Relaxed surfaces of Ca3N2 (C2/m)

Miller indices refer to the conventional cell with roughly a = 21.6 Å, b = 3.8 Å, c = 14.6 Å, beta = 116.5°. A slab's termination, or an adsorbate's site, needn't be the most stable one. Unless it was free, the lattice is the bulk crystal's, which may come from another functional.

A (001) slab (18 Ca and 12 N atoms), relaxed in r2SCAN:
30
Lattice="3.7612 0 0 -1.8806 10.6469 0 0 0 26.3438" pbc="T T F"
Ca 1.881 1.728 7.519
Ca 0 5.244 7.514
N 0 2.935 8.289
Ca 1.881 8.882 8.404
N 1.881 6.274 8.505
N 0 10.287 8.777
Ca 0 1.17 9.918
Ca 1.881 4.088 9.929
Ca 0 6.959 10.153
Ca 0 9.797 11.207
N 1.881 8.362 11.368
N 1.881 1.71 11.496
N 0 5.04 11.475
Ca 0 2.939 12.416
Ca 1.881 6.074 12.512
Ca 1.881 8.707 13.832
Ca 1.881 1.195 13.928
N 0 2.424 14.848
N 0 9.741 14.869
N 1.881 6.419 14.976
Ca 0 4.985 15.137
Ca 0 7.822 16.191
Ca 0 0.046 16.415
Ca 1.881 2.964 16.426
N 0 4.494 17.566
N 1.881 8.507 17.839
Ca 1.881 5.9 17.94
N 1.881 1.199 18.055
Ca 0 2.406 18.825
Ca 0 9.537 18.83

A (51-4) slab (90 Ca and 60 N atoms), relaxed in r2SCAN:
150
Lattice="14.2047 0 0 0.6359 14.7762 0 0 0 27.1626" pbc="T T F"
Ca 7.895 10.932 7.515
Ca 4.142 8.254 7.842
Ca 13.89 6.626 7.93
Ca 9.522 3.343 7.984
N 1.899 7.133 7.981
N 5.961 9.897 8.092
Ca 5.827 0.392 8.299
Ca 3.344 5.355 8.315
Ca 11.814 10.568 8.343
N 7.545 2.185 8.431
Ca 1.896 13.935 8.513
N 4.131 14.256 8.483
N 5.395 6.452 8.587
Ca 7.284 7.947 8.598
Ca 13.198 2.872 8.681
Ca 1.287 9.254 8.682
N 9.608 9.735 8.671
Ca 5.429 12.24 8.708
Ca 6.9 4.631 8.777
Ca 10.605 7.564 8.78
N 7.699 13.182 8.767
Ca 8.95 0.3 8.891
N 9.166 5.588 8.928
N 13.189 8.737 8.886
N 11.088 1.939 9.01
Ca 3.072 1.613 9.075
N 0.75 1.441 9.479
N 11.709 12.673 9.613
Ca 12.879 14.712 9.606
N 13.513 5.067 9.722
Ca 9.49 11.964 9.783
N 3.045 8.945 10.293
Ca 5.316 9.593 10.272
Ca 11.177 5.042 10.395
Ca 1.504 6.695 10.361
N 2.955 4.881 10.634
N 1.434 12.912 10.565
Ca 7.071 2.159 10.68
N 4.924 1.098 10.789
Ca 0.948 3.632 10.823
Ca 5.026 6.423 10.908
Ca 13.527 11.958 10.932
Ca 3.993 13.988 10.906
Ca 9.382 9.228 11.035
Ca 12.93 8.123 11.111
N 7.183 8.33 11.147
Ca 8.35 6.182 11.154
Ca 2.911 11.141 11.221
N 5.22 11.945 11.223
Ca 7.254 13.715 11.241
Ca 10.586 1.903 11.297
N 10.782 7.317 11.274
N 8.634 0.499 11.394
N 6.617 4.462 11.434
Ca 0.456 0.266 11.513
Ca 4.474 3.353 11.512
Ca 10.77 13.551 11.976
N 12.324 0.293 12.058
N 9.153 11.556 12.109
Ca 7.025 10.673 12.251
Ca 2.774 8.329 12.515
N 10.914 4.018 12.58
N 0.576 7.356 12.606
Ca 13.183 5.317 12.736
Ca 8.593 3.857 13.13
Ca 4.636 0.832 13.17
N 0.487 3.586 13.198
N 13.196 11.541 13.201
N 3.104 14.445 13.232
Ca 12.653 2.343 13.407
Ca 2.477 5.159 13.435
Ca 6.881 7.859 13.425
Ca 1.416 12.631 13.446
Ca 10.513 6.576 13.496
N 4.591 6.995 13.531
N 2.682 10.596 13.632
Ca 5.856 4.96 13.716
Ca 14.597 9.733 13.737
Ca 10.964 11.016 13.666
Ca 4.795 12.433 13.728
Ca 8.188 0.473 13.756
N 4.168 3.147 13.931
Ca 2.001 1.984 13.992
N 8.282 6.051 13.962
Ca 12.884 13.735 14.032
N 6.786 14.006 13.965
Ca 8.294 12.275 14.427
Ca 4.499 9.263 14.648
N 6.697 10.236 14.557
N 10.563 13.574 14.582
Ca 14.453 6.919 14.911
N 8.518 2.523 15.105
N 12.325 6.036 15.053
Ca 10.708 4.041 15.187
Ca 6.181 2.55 15.65
N 0.656 13.13 15.729
Ca 2.799 14.239 15.651
N 12.208 2.316 15.768
Ca 10.256 0.913 15.866
Ca 14.223 3.877 15.921
N 2.053 5.647 15.939
Ca 4.362 6.45 15.941
N 10.695 10.275 15.888
N 14.295 9.262 16.015
Ca 13.128 11.41 16.009
Ca 12.096 8.364 16.128
Ca 8.548 9.469 16.051
Ca 7.951 5.634 16.23
Ca 3.279 3.603 16.257
Ca 2.247 11.169 16.255
Ca 6.324 13.96 16.339
N 1.713 1.717 16.374
Ca 13.771 0.657 16.483
N 4.318 12.711 16.528
N 5.838 4.68 16.598
Ca 5.769 10.897 16.802
Ca 10.3 12.55 16.768
Ca 1.957 7.999 16.89
N 4.228 8.647 16.869
Ca 11.987 5.628 17.38
N 7.964 12.525 17.441
N 9.768 4.919 17.55
Ca 8.599 2.879 17.556
N 5.886 1.374 17.684
Ca 3.565 1.202 18.088
N 9.753 0.876 18.153
N 12.312 12.004 18.235
Ca 11.892 2.515 18.271
N 8.288 8.855 18.276
N 13.779 4.41 18.396
Ca 10.873 10.027 18.383
Ca 14.578 12.961 18.386
Ca 1.844 5.352 18.455
N 11.87 7.857 18.492
Ca 5.986 8.338 18.481
Ca 8.28 14.72 18.481
Ca 5.377 3.656 18.65
Ca 14.194 9.645 18.564
N 1.878 11.14 18.576
N 13.296 0.63 18.731
N 3.142 3.336 18.68
Ca 9.664 7.023 18.819
Ca 3.929 12.237 18.847
Ca 0.81 2.424 18.863
N 1.312 7.695 19.071
N 5.374 10.459 19.182
Ca 7.587 10.966 19.232
Ca 11.956 14.249 19.179
Ca 3.131 9.338 19.32
Ca 13.583 6.66 19.648

A (31-1) slab (72 Ca and 48 N atoms), relaxed in r2SCAN with the first 54 atoms held:
120
Lattice="12.0493 0 0 -4.5337 13.0343 0 0 0 28.3064" pbc="T T F"
N 7.861 8.101 11.844
N 8.29 1.486 11.933
Ca 4.109 4.478 11.909
Ca -0.032 5.701 11.868
Ca -0.24 11.2 11.874
N 0.287 1.592 11.951
N 4.085 8.236 11.975
Ca 3.922 11.943 11.967
Ca -4.016 12.085 12.02
N 4.505 2.103 12.068
Ca 8.37 5.675 12.063
N 0.264 8.173 12.077
N 1.968 4.652 12.906
Ca 5.912 7.15 12.92
N -2.273 10.722 12.915
Ca 6.248 0.739 12.964
Ca 10.359 0.881 13.017
N 10.197 4.589 13.009
N 1.946 11.233 13.033
Ca 2.472 1.624 13.11
N 6.421 4.724 13.139
Ca 2.264 7.123 13.115
Ca -1.877 8.346 13.075
N 5.991 11.339 13.051
Ca 7.497 9.629 13.813
Ca -0.099 3.308 13.911
Ca 8.392 3.145 14.151
Ca 4.128 9.61 14.155
Ca 0.57 9.447 14.395
Ca 5.023 3.126 14.493
Ca 2.348 4.408 15.231
Ca -1.793 5.631 15.191
N 6.099 8.031 15.167
Ca -2.001 11.13 15.197
N 6.529 1.416 15.256
N 10.575 1.522 15.273
N 2.323 8.166 15.297
Ca 2.161 11.874 15.289
Ca 6.273 12.016 15.343
N 2.744 2.033 15.391
Ca 6.609 5.605 15.386
N -1.497 8.103 15.4
N 0.207 4.582 16.229
Ca 4.151 7.08 16.243
N 8.016 10.652 16.238
Ca 4.487 0.669 16.286
Ca 8.598 0.811 16.34
N 8.436 4.519 16.332
Ca 0.711 1.555 16.432
Ca 0.503 7.053 16.438
Ca 8.411 8.276 16.398
N 0.185 11.163 16.356
N 4.23 11.269 16.373
N 4.66 4.654 16.462
Ca 7.83 9.428 7.902
Ca 4.017 9.405 7.987
Ca 8.151 3.046 8.126
Ca 4.148 3.154 8.308
Ca 1.601 10.987 8.526
Ca 1.688 5.966 8.612
Ca -2.095 12.221 8.576
Ca 5.752 12.219 8.597
Ca -1.863 5.749 8.724
N -2.555 8.071 8.83
N 2.078 8.447 8.823
N 5.911 8.491 8.765
N 9.921 1.462 8.873
N 2.523 1.494 9.003
N 6.206 2.072 8.951
N 7.87 11.421 9.449
Ca 0.23 1.224 9.524
Ca -0.252 8.571 9.521
N 3.504 4.924 9.637
Ca 7.525 6.946 9.564
N -0.314 11.113 9.622
N 3.784 11.249 9.56
Ca 7.938 0.657 9.719
N 0.001 4.926 9.709
N 8.404 4.682 9.809
Ca 4.128 7.136 9.842
Ca 4.463 0.907 10.082
Ca 1.735 3.463 10.584
Ca -2.871 9.637 10.599
Ca 10.104 3.146 10.788
Ca 5.84 9.676 10.844
Ca 6.699 3.233 11.032
Ca 2.235 9.433 11.15
Ca 10.285 3.322 17.156
Ca 5.822 9.522 17.275
Ca 6.68 3.078 17.462
Ca 2.416 9.609 17.518
Ca 3.342 3.117 17.708
Ca -1.264 9.292 17.722
Ca -3.992 11.848 18.225
Ca 8.393 5.619 18.465
N 4.117 8.073 18.498
N 0.471 7.829 18.597
Ca 4.582 12.098 18.587
N 8.736 1.505 18.747
N 0.785 1.641 18.684
Ca 4.996 5.808 18.742
N 9.016 7.831 18.67
Ca 0.723 4.184 18.785
Ca 0.241 11.531 18.782
N 4.65 1.334 18.858
N -2.052 11.26 19.304
N 6.314 10.683 19.355
N 2.6 11.293 19.433
N 6.609 4.263 19.541
N 10.443 4.308 19.483
N 3.026 4.683 19.477
Ca 2.334 7.006 19.582
Ca 2.566 0.534 19.73
Ca 6.769 0.536 19.71
Ca -1.217 6.788 19.694
Ca 10.92 1.768 19.78
Ca 8.372 9.601 19.999
Ca 4.37 9.708 20.18
Ca 8.504 3.349 20.32
Ca 4.69 3.327 20.404

A (100) slab (36 Ca and 24 N atoms), relaxed in r2SCAN:
60
Lattice="3.7612 0 0 0 14.5681 0 0 0 33.0318" pbc="T T F"
Ca 0 8.614 7.537
Ca 1.881 1.349 7.752
Ca 0 5.303 7.894
N 1.881 7.366 8.235
N 0 0.069 8.29
Ca 1.881 12.561 8.54
N 1.881 3.847 8.687
N 0 10.659 8.922
Ca 1.881 9.423 9.784
Ca 0 3.157 10.012
Ca 1.881 6.008 10.382
Ca 0 14.454 10.564
Ca 0 11.448 11.162
N 1.881 13.073 11.268
N 0 5.101 11.44
N 1.881 9.752 12.112
N 0 1.788 12.199
Ca 1.881 3.453 12.407
Ca 1.881 0.406 12.857
Ca 0 8.745 13.03
Ca 1.881 11.665 13.54
Ca 0 5.452 13.811
N 1.881 4.218 14.67
Ca 0 2.171 14.902
N 0 11.204 14.889
N 1.881 0.445 15.195
N 0 7.591 15.212
Ca 1.881 9.408 15.49
Ca 0 13.565 15.675
Ca 1.881 6.418 16.007
Ca 1.881 3.68 17.025
Ca 0 11.101 17.356
Ca 1.881 0.69 17.542
N 0 2.507 17.82
N 1.881 9.653 17.837
Ca 0 7.927 18.129
N 0 13.463 18.142
N 1.881 5.88 18.362
Ca 0 4.646 19.221
Ca 1.881 13.001 19.491
Ca 0 1.354 20.002
Ca 1.881 9.692 20.175
Ca 1.881 6.645 20.625
N 0 8.311 20.833
N 1.881 0.346 20.919
N 0 4.997 21.592
N 1.881 11.594 21.764
Ca 0 13.218 21.869
Ca 0 10.212 22.468
Ca 1.881 4.09 22.65
Ca 0 6.941 23.02
Ca 1.881 0.675 23.248
N 0 14.008 24.11
N 1.881 6.251 24.344
Ca 1.881 12.106 24.492
N 0 10.029 24.742
N 1.881 2.733 24.797
Ca 0 4.795 25.138
Ca 1.881 8.749 25.279
Ca 0 1.484 25.495

A (20-1) slab (36 Ca and 24 N atoms), relaxed in r2SCAN:
60
Lattice="3.7612 0 0 1.8806 13.6716 0 0 0 35.2791" pbc="T T F"
Ca 3.761 9.566 7.644
N 3.761 7.339 8.423
Ca 3.761 5.115 8.694
Ca 1.881 2.043 8.95
N 1.881 10.155 8.928
Ca 1.881 7.817 9.439
N 1.881 4.194 9.945
N 3.761 1.093 10.037
Ca 1.881 12.15 10.143
Ca 3.761 9.699 10.748
Ca 1.881 0.535 11.457
Ca 3.761 3.17 11.539
Ca 1.881 5.836 11.768
N 3.761 11.826 11.791
N 1.881 8.375 11.895
N 3.761 5.262 13.162
Ca 3.761 7.783 13.211
N 1.881 1.854 13.343
Ca 1.881 10.444 13.355
Ca 3.761 12.957 13.997
Ca 1.881 4.008 14.294
Ca 3.761 1.594 14.779
N 3.761 9.471 14.858
N 1.881 12.769 15.363
Ca 3.761 5.872 15.902
N 3.761 3.528 16.173
Ca 1.881 8.752 16.176
Ca 3.761 11.234 16.403
N 1.881 6.487 17.199
Ca 1.881 3.479 17.552
Ca 1.881 13.412 17.727
N 1.881 10.404 18.08
Ca 3.761 5.658 18.876
Ca 1.881 8.14 19.103
N 3.761 13.363 19.106
Ca 3.761 11.019 19.377
N 1.881 4.123 19.916
N 3.761 7.42 20.421
Ca 1.881 1.625 20.5
Ca 1.881 12.883 20.985
Ca 3.761 3.935 21.282
N 3.761 1.366 21.936
Ca 1.881 6.447 21.924
Ca 3.761 9.109 22.068
N 3.761 11.629 22.117
N 1.881 8.516 23.385
N 3.761 5.065 23.488
Ca 1.881 11.055 23.511
Ca 1.881 0.05 23.74
Ca 3.761 2.684 23.822
Ca 3.761 7.193 24.531
Ca 1.881 4.741 25.136
N 1.881 2.127 25.242
N 1.881 12.697 25.334
Ca 1.881 9.074 25.84
Ca 3.761 1.176 26.329
N 1.881 6.736 26.352
Ca 3.761 11.776 26.585
N 3.761 9.552 26.856
Ca 3.761 7.326 27.635

A (31-1) slab (72 Ca and 48 N atoms), relaxed in r2SCAN with the first 53 atoms held:
120
Lattice="12.0493 0 0 -4.5337 13.0343 0 0 0 28.0713" pbc="T T F"
N 4.338 7.961 11.849
N 4.768 1.346 11.937
Ca 0.587 4.339 11.913
Ca 8.495 5.562 11.873
Ca -3.762 11.06 11.878
N 8.814 1.452 11.955
N 0.562 8.096 11.979
Ca 0.4 11.804 11.971
Ca 4.511 11.946 12.025
N 0.983 1.963 12.073
Ca 4.848 5.535 12.068
N 8.791 8.033 12.082
N -1.554 4.512 12.911
Ca 2.389 7.01 12.925
N 6.254 10.582 12.92
Ca 2.726 0.599 12.968
Ca 6.837 0.741 13.022
N 6.675 4.449 13.013
N -1.577 11.093 13.037
Ca 10.999 1.485 13.114
N 2.899 4.584 13.144
Ca -1.258 6.984 13.12
Ca 6.65 8.207 13.079
N 2.469 11.199 13.055
Ca 3.975 9.489 13.817
Ca 8.428 3.168 13.916
Ca 4.87 3.005 14.155
Ca 0.606 9.47 14.16
Ca -2.952 9.307 14.399
Ca 1.501 2.986 14.498
Ca -1.174 4.269 15.236
Ca 6.734 5.492 15.196
N 2.577 7.891 15.172
Ca 6.526 10.99 15.201
N 3.007 1.276 15.26
N 7.052 1.382 15.278
N -1.199 8.026 15.302
Ca -1.361 11.734 15.294
Ca 2.75 11.876 15.347
N 11.271 1.893 15.396
Ca 3.087 5.465 15.391
N 7.03 7.963 15.405
N 8.734 4.442 16.234
Ca 0.628 6.94 16.247
N 4.493 10.512 16.242
Ca 0.965 0.53 16.291
Ca 5.076 0.671 16.344
N 4.914 4.379 16.336
Ca 9.238 1.415 16.437
Ca 9.03 6.914 16.442
Ca 4.889 8.137 16.402
N -3.338 11.023 16.36
N 0.708 11.129 16.378
Ca 8.437 2.82 7.843
Ca 4.23 9.326 7.839
Ca 4.436 3.067 8.059
Ca 0.298 9.379 8.061
Ca 0.546 3.035 8.217
Ca 2.284 12.069 8.363
Ca 6.359 12.119 8.403
Ca -1.841 5.846 8.645
Ca -1.855 12.033 8.573
N 6.763 1.474 8.709
Ca 6.625 5.782 8.745
N 10.771 1.516 8.828
N 5.989 8.064 8.75
N 2.326 8.426 8.786
N 2.693 1.645 8.887
N -1.424 8.127 8.898
Ca 8.345 8.872 9.013
N 8.445 4.494 9.509
N -3.811 11.307 9.531
N 4.341 11.313 9.459
N 0.292 11.38 9.457
N -0.017 4.713 9.619
Ca 3.958 6.9 9.577
Ca 4.777 0.734 9.747
Ca 8.762 0.721 9.816
N 4.829 4.563 9.764
Ca 0.618 6.991 9.827
Ca 0.72 0.866 10.1
Ca 10.245 3.277 10.628
Ca 5.674 9.484 10.596
Ca 6.645 3.12 10.793
Ca 2.313 9.576 10.849
Ca 3.146 3.047 11.091
Ca -1.374 9.228 11.098
N 1.213 4.494 16.396
Ca 6.703 3.168 17.197
Ca 2.3 9.388 17.311
Ca 3.192 2.998 17.44
Ca -1.116 9.491 17.527
Ca 7.249 9.223 17.73
Ca 0.048 3.002 17.943
Ca 4.531 11.76 18.263
Ca 4.892 5.548 18.428
N 0.622 7.976 18.518
N 1.129 0.894 18.617
Ca 9.207 4.069 18.63
N 8.974 7.826 18.551
Ca 1.054 12.011 18.634
N 5.216 1.401 18.73
N 9.284 1.431 18.696
N 5.521 7.766 18.665
Ca -3.273 11.442 18.75
Ca 1.446 5.611 19.003
N -0.748 4.813 19.162
N 3.261 4.269 19.346
N 6.461 11.131 19.323
N 2.789 10.574 19.37
N -0.911 11.188 19.446
N 6.913 4.216 19.461
Ca -1.251 6.997 19.576
Ca 11.162 0.441 19.727
Ca 3.15 0.531 19.67
Ca 7.326 6.686 19.669
Ca 7.395 1.713 19.82
Ca 4.847 9.486 20.014
Ca 0.859 9.601 20.199
Ca 4.942 3.294 20.325

A (11-1) slab (54 Ca and 36 N atoms), relaxed in r2SCAN with the first 33 atoms held:
90
Lattice="10.8117 0 0 -3.7442 13.2826 0 0 0 25.6361" pbc="T T F"
Ca 3.832 6.232 10.843
Ca -3.665 13.149 10.858
Ca 1.041 10.301 11.144
Ca 8.674 4.624 11.398
N -0.102 3.509 11.544
Ca 1.853 2.204 11.639
N 3.477 10.274 11.577
Ca 5.909 8.622 11.689
N 8.106 7.019 11.768
N 5.021 0.876 11.947
Ca 3.219 12.773 12.024
Ca 4.58 3.218 12.33
Ca -0.129 7.197 12.267
N -0.57 9.539 12.65
Ca -2.513 10.924 12.573
N 7.156 3.396 12.829
Ca 9.353 1.793 12.908
N 0.974 0.141 13.02
Ca 2.598 8.211 12.958
N 4.552 6.906 13.053
Ca 6.588 5.791 13.199
Ca 3.409 0.114 13.453
Ca 4.371 10.549 13.739
Ca 0.619 4.182 13.754
N 2.847 3.098 13.941
Ca 8.356 8.18 13.989
N 6.677 9.899 14.026
Ca 6.252 1.518 14.242
N 4.186 13.081 14.205
N 0.949 6.599 14.29
Ca 3.177 5.515 14.477
Ca 6.493 12.432 14.492
Ca 0.387 9.584 14.778
Ca 9.208 5.203 7.717
Ca 1.673 11.812 7.829
Ca 7.841 0.229 8.226
Ca 2.108 2.695 8.213
N 0.296 4.091 8.217
N 3.79 11.163 8.227
Ca 6.613 9.043 8.298
N 5.728 1.056 8.401
Ca 5.582 3.366 8.376
N -2.128 7.588 8.409
Ca 0.109 8.261 8.395
Ca -1.863 11.724 8.824
N 0.122 10.521 8.997
N 7.713 4.004 9.227
Ca 3.247 9.032 9.406
N 1.653 0.789 9.463
Ca 9.939 2.567 9.462
Ca 7.086 6.349 9.616
N 5.24 7.795 9.628
Ca 4.022 0.801 9.88
Ca 1.207 5.049 10.018
N 3.6 3.674 10.085
Ca 5.019 11.287 10.104
N 7.377 10.634 10.247
N 8.639 0.546 10.536
N 1.519 7.477 10.498
Ca -1.855 8.841 10.452
Ca 6.888 2.135 10.648
Ca 1.226 1.528 15.108
N -0.767 2.742 15.131
Ca 8.038 3.915 15.067
Ca 5.295 7.915 15.434
N 2.881 9.519 15.378
N 7.405 6.294 15.569
Ca 2.509 11.996 15.686
N 4.332 0.22 15.775
Ca -0.793 6.445 15.947
Ca 3.984 2.651 15.956
N -1.348 8.785 16.084
Ca 7.849 10.489 16.096
Ca 8.732 0.936 16.282
N 6.529 2.677 16.411
Ca 1.938 7.291 16.481
N 3.966 5.947 16.612
N -3.455 12.907 16.614
Ca 6.024 5.024 16.978
Ca 2.417 0.2 17.434
N 2.261 2.473 17.44
Ca 0.093 3.367 17.361
N 0.641 5.558 17.504
Ca 7.863 7.951 17.506
N 6.175 9.591 17.459
Ca 3.915 10 17.482
N 3.832 12.482 17.561
Ca 5.92 0.903 17.729
Ca 2.633 4.726 18.154
Ca 6.043 11.887 18.206

A (11-2) slab (72 Ca and 48 N atoms), relaxed in r2SCAN with the first 49 atoms held:
120
Lattice="10.8117 0 0 -3.09 14.4635 0 0 0 29.0111" pbc="T T F"
Ca 6.334 12.843 11.948
N 2.282 1.343 11.975
Ca 5.888 4.495 12.08
N -2.172 12.143 12.063
Ca -0.15 2.97 12.282
Ca 4.717 1.208 12.387
N -1.397 8.315 12.491
N 8.465 4.542 12.608
Ca 2.35 11.649 12.712
Ca 7.217 9.886 12.817
N 9.239 0.714 13.036
Ca 1.179 8.362 13.019
N 4.785 11.513 13.124
Ca 0.734 0.013 13.151
Ca 7.561 2.368 13.504
N 4.156 3.974 13.609
Ca 7.897 6.767 13.568
Ca 1.927 5.071 13.7
N 5.861 7.883 13.706
Ca 3.906 9.17 13.943
N 0.738 10.532 13.978
Ca 4.527 13.821 14.184
Ca -1.204 11.893 14.252
N 5.675 0.717 14.459
Ca 2.507 2.08 14.494
N 0.553 3.367 14.73
Ca 4.486 6.179 14.736
N 2.257 7.275 14.827
Ca 9.328 4.483 14.868
Ca -1.148 8.881 14.933
Ca 5.68 11.236 15.285
N -1.462 14.2 15.312
Ca 5.234 2.888 15.417
N 7.986 10.536 15.4
Ca 10.007 1.363 15.619
Ca 0.973 14.065 15.725
N 8.76 6.708 15.829
N 7.81 2.935 15.945
Ca 1.696 10.042 16.049
Ca 6.563 8.279 16.154
Ca 0.525 6.755 16.356
N 5.495 13.571 16.373
N 4.131 9.906 16.461
Ca 7.801 12.87 16.488
Ca 6.907 0.762 16.841
N 3.502 2.367 16.947
Ca 7.243 5.16 16.905
Ca 1.273 3.464 17.038
N 5.206 6.276 17.043
Ca 8.658 2.874 7.256
N 6.941 3.894 7.967
Ca 3.458 5.481 8.095
Ca -0.378 7.607 8.053
Ca -0.092 11.915 8.444
Ca 6.81 14.166 8.44
Ca 6.829 6.028 8.478
N 1.693 6.924 8.681
N 2.681 3.5 8.906
N -1.842 13.456 8.898
Ca 5.19 3.047 9.059
Ca 1.439 1.551 9.181
N 9.827 2.186 9.191
Ca 0.606 4.692 9.159
N -0.648 9.789 9.21
N 9.053 6.188 9.308
Ca 1.764 9.283 9.485
Ca 3.041 13.538 9.514
Ca 7.858 11.424 9.715
N 5.274 13.186 9.886
Ca 8.19 3.961 10.083
N 5 5.705 10.102
Ca 8.508 8.392 10.234
N 1.404 12.242 10.44
N 6.566 9.661 10.594
Ca 2.691 6.565 10.726
Ca 8.334 1.028 10.779
Ca 4.561 10.781 10.756
Ca -0.632 13.591 10.908
N 6.299 2.29 11.066
Ca 2.982 3.491 11.249
Ca 5.266 7.83 11.308
N 1.123 4.941 11.534
Ca -0.86 6.13 11.54
N 2.943 8.927 11.473
Ca -0.442 10.465 11.607
Ca 3.314 7.621 17.227
N 0.098 8.917 17.266
Ca 3.838 12.15 17.534
Ca 1.914 0.55 17.664
Ca -1.769 10.326 17.747
N -0.098 1.656 17.974
Ca 3.815 4.539 17.973
N 1.908 13.616 17.972
N 1.556 5.593 18.124
Ca 8.753 2.911 18.199
Ca 9.056 7.298 18.31
N -2.135 12.608 18.638
Ca 6.24 14.199 18.655
Ca 4.658 1.494 18.801
N 8.117 5.1 19.135
Ca 4.917 9.697 19.067
N 7.239 1.38 19.218
N 7.383 9.074 19.218
Ca 5.678 6.569 19.412
Ca 1.183 8.52 19.367
N 3.604 7.865 19.541
N 5.071 12.231 19.514
Ca -0.014 13.113 19.542
Ca -0.327 5.23 20.021
Ca 7.199 11.464 19.985
N 2.894 0.864 20.126
N 4.668 4.354 20.129
Ca 3.455 13.813 20.074
Ca 0.749 1.776 20.277
Ca 6.803 3.588 20.349
Ca 2.607 5.844 20.383
N -0.482 7.473 20.383
N 1.318 3.856 20.98
Ca 8.464 8.147 21.102
Ca 3.328 2.884 21.372

A (310) slab (72 Ca and 48 N atoms), relaxed in r2SCAN with the first 58 atoms held:
120
Lattice="12.0493 0 0 5.7545 13.3834 0 0 0 29.5648" pbc="T T F"
Ca 6.248 2.071 11.794
Ca 10.359 2.221 11.81
Ca 11.95 4.794 12.074
N 6.099 9.681 12.118
N 14.373 9.844 12.211
Ca 8.392 4.696 12.347
N 10.552 9.808 12.326
N 8.016 12.486 12.505
N 12.234 13.01 12.492
N 16.28 13.117 12.483
Ca 5.023 4.762 12.683
Ca 10.256 7.363 12.737
Ca 6.609 7.385 12.933
Ca 14.397 6.188 13.08
Ca 8.411 10.224 13.249
Ca 4.151 9.027 13.396
Ca 12.552 9.05 13.592
Ca 5.736 11.65 13.645
N 6.529 3.295 13.846
N 10.575 3.402 13.837
N 2.744 3.927 13.824
N 12.256 6.604 14.003
Ca 14.416 11.717 13.982
N 8.436 6.568 14.118
N 4.66 6.731 14.211
Ca 10.858 11.619 14.255
Ca 6.695 0.808 14.518
Ca 10.806 0.958 14.535
Ca 2.533 0.065 14.613
Ca 4.487 2.828 15.03
Ca 8.598 2.979 15.046
Ca 12.76 3.722 14.952
Ca 10.189 5.551 15.31
N 16.388 10.438 15.354
N 12.612 10.602 15.447
Ca 6.631 5.453 15.583
N 8.791 10.566 15.562
N 4.718 0.384 15.728
N 8.764 0.491 15.719
N 6.254 13.243 15.741
Ca 3.262 5.519 15.919
Ca 8.495 8.12 15.973
Ca 4.848 8.142 16.169
Ca 12.636 6.945 16.316
Ca 6.65 10.982 16.485
Ca 14.439 9.784 16.632
Ca 10.791 9.807 16.828
Ca 16.024 12.407 16.882
N 4.768 4.052 17.082
N 8.814 4.16 17.073
N 13.032 4.684 17.06
N 10.495 7.361 17.239
Ca 12.655 12.474 17.218
N 6.675 7.325 17.354
N 14.948 7.488 17.447
Ca 9.097 12.376 17.491
Ca 4.934 1.565 17.754
Ca 9.045 1.716 17.771
Ca 6.026 10.188 7.948
Ca 14.178 10.203 8.1
Ca 10.448 0.007 8.663
Ca 8.301 13.277 8.65
Ca 10.182 9.865 8.883
Ca 12.245 13.302 8.884
N 7.784 8.984 9.028
N 4.135 9.319 9.005
N 6.211 12.303 9.123
N 12.444 9.045 9.154
N 10.204 12.204 9.198
N 14.294 12.268 9.192
Ca 11.9 6.784 9.634
Ca 6.348 4.016 9.7
Ca 8.482 6.778 9.762
Ca 2.34 4.068 9.891
Ca 5.766 8.016 10.065
Ca 14.452 8.171 10.31
N 8.119 2.299 10.587
Ca 7.513 10.703 10.567
N 4.424 3.182 10.73
N 13.752 6.011 10.806
Ca 16.113 10.892 10.777
N 12.75 2.52 10.994
N 6.658 5.908 10.998
N 10.195 5.937 10.965
Ca 12.452 10.569 10.994
Ca 0.533 0.181 11.238
Ca 8.444 0.011 11.287
Ca 10.154 12.436 11.494
Ca 2.685 2.339 12.146
Ca 12.608 1.447 17.419
Ca 10.894 4.734 18.07
Ca 2.71 3.605 18.326
Ca 6.849 3.775 18.278
N 2.543 1.266 18.571
Ca 8.596 6.6 18.571
N 10.852 11.233 18.6
N 14.389 11.262 18.566
N 10.869 0.604 18.834
Ca 4.934 6.277 18.788
N 7.296 11.159 18.759
N 7.174 1.488 18.978
Ca 13.535 6.466 18.998
Ca 6.596 8.998 19.255
Ca 15.282 9.154 19.5
Ca 6.658 13.101 19.674
Ca 12.566 10.392 19.803
Ca 9.147 10.385 19.931
Ca 14.699 13.154 19.865
N 2.787 4.867 20.442
N 6.753 4.901 20.372
N 10.844 4.966 20.367
N 8.603 8.125 20.411
N 13.263 8.186 20.537
N 4.864 7.85 20.559
Ca 8.803 3.867 20.681
Ca 10.865 7.304 20.682
Ca 4.845 3.78 20.902
Ca 12.747 3.892 20.915
Ca 6.869 6.966 21.465
Ca 15.021 6.982 21.617
